NiHgF3 (Pm-3m)

This crystal was derived from MgHgF3 (Pm-3m; itself a randomly generated crystal) by replacing Mg by Ni.

Structure relaxed by PBEsol in the program Quantum ESPRESSO. Relaxed separately: AM05+U (VASP; U = 5.3 eV on Ni d), the machine-learned potential MACE-MPA-0 and r2SCAN (VASP).

Computing times, on virtual CPUs of a shared server
Method | k-points | One run
PBEsol (Quantum ESPRESSO) | 9×9×9 | 2.5 min on 1 CPU
AM05+U (VASP) | 9×9×9 | not given
r2SCAN (VASP) | 9×9×9 | not given
MACE-MPA-0 | n/a | under 1 s on 1 CPU
One run is the wall time to compute the 5-atom cell from scratch, at fixed geometry with those k-points, plus any analysis of its bands, orbitals and charges, which differs between methods.

The density of states is a broadened average over interpolated bands, and can be 20% or more from the value at the Fermi level itself. PBEsol often misses the gap of magnetic compounds like this one. The spins were started parallel, and another order may lie lower.

The crystal is cubic, Pm-3m (No. 221), with a = 4.001 Å. Its sites are F 3c (0, 1/2, 1/2); Ni 1b (1/2, 1/2, 1/2); Hg 1a (0, 0, 0).

Formation energy (eV/atom): PBEsol gives −1.204, r2SCAN gives −1.679
Spin moment per atom (μB): PBEsol gives 0.41, AM05+U gives 0.41, r2SCAN gives 0.50
Volume per atom (Å³): PBEsol gives 12.81, AM05+U gives 12.80, MACE-MPA-0 gives 13.50, r2SCAN gives 12.98
Bulk modulus (GPa): MACE-MPA-0 gives 106
Density of states at E_F (states/eV per atom): PBEsol gives 0.52, AM05+U gives 0.43, r2SCAN gives 0.35

It has no band gap in PBEsol, and the states at the Fermi level are mainly Hg s, Ni d and F p. All-electron LDA in the program FLEUR disagrees on the density of states at E_F, giving 0.73 states/eV per atom.

At 0 K, MACE-MPA-0 finds it unstable, with imaginary vibration in a supercell of 40 atoms (down to 91i cm⁻¹).